Relaxed surfaces of BiNb9 (P4/mmm)

Miller indices refer to the conventional cell with roughly a = 3.3 Å, c = 16.9 Å. A slab's termination, or an adsorbate's site, needn't be the most stable one. Unless it was free, the lattice is the bulk crystal's, which may come from another functional.

A (001) slab (2 Bi and 18 Nb atoms), relaxed in r2SCAN:
20
Lattice="4.8532 0 0 0 4.8532 0 0 0 30.6897" pbc="T T F"
Bi 0 0 7.432
Nb 2.427 0 9.095
Nb 0 2.427 9.095
Nb 2.427 2.427 10.539
Nb 0 0 10.591
Nb 2.427 0 12.149
Nb 0 2.427 12.149
Nb 0 0 13.782
Nb 2.427 2.427 13.778
Nb 2.427 0 15.345
Nb 0 2.427 15.345
Nb 0 0 16.912
Nb 2.427 2.427 16.908
Nb 2.427 0 18.541
Nb 0 2.427 18.541
Nb 2.427 2.427 20.098
Nb 0 0 20.151
Nb 2.427 0 21.595
Nb 0 2.427 21.595
Bi 2.427 2.427 23.257

A (001) slab (1 Bi and 9 Nb atoms), relaxed in r2SCAN with the first 4 atoms held:
10
Lattice="3.4317 0 0 0 3.4317 0 0 0 28.9546" pbc="T T F"
Nb 0 0 12.021
Nb 1.716 1.716 13.61
Nb 0 0 15.199
Nb 1.716 1.716 16.782
Nb 1.716 1.716 7.457
Nb 0 0 8.789
Nb 1.716 1.716 10.412
Nb 0 0 18.379
Nb 1.716 1.716 19.845
Bi 0 0 21.61
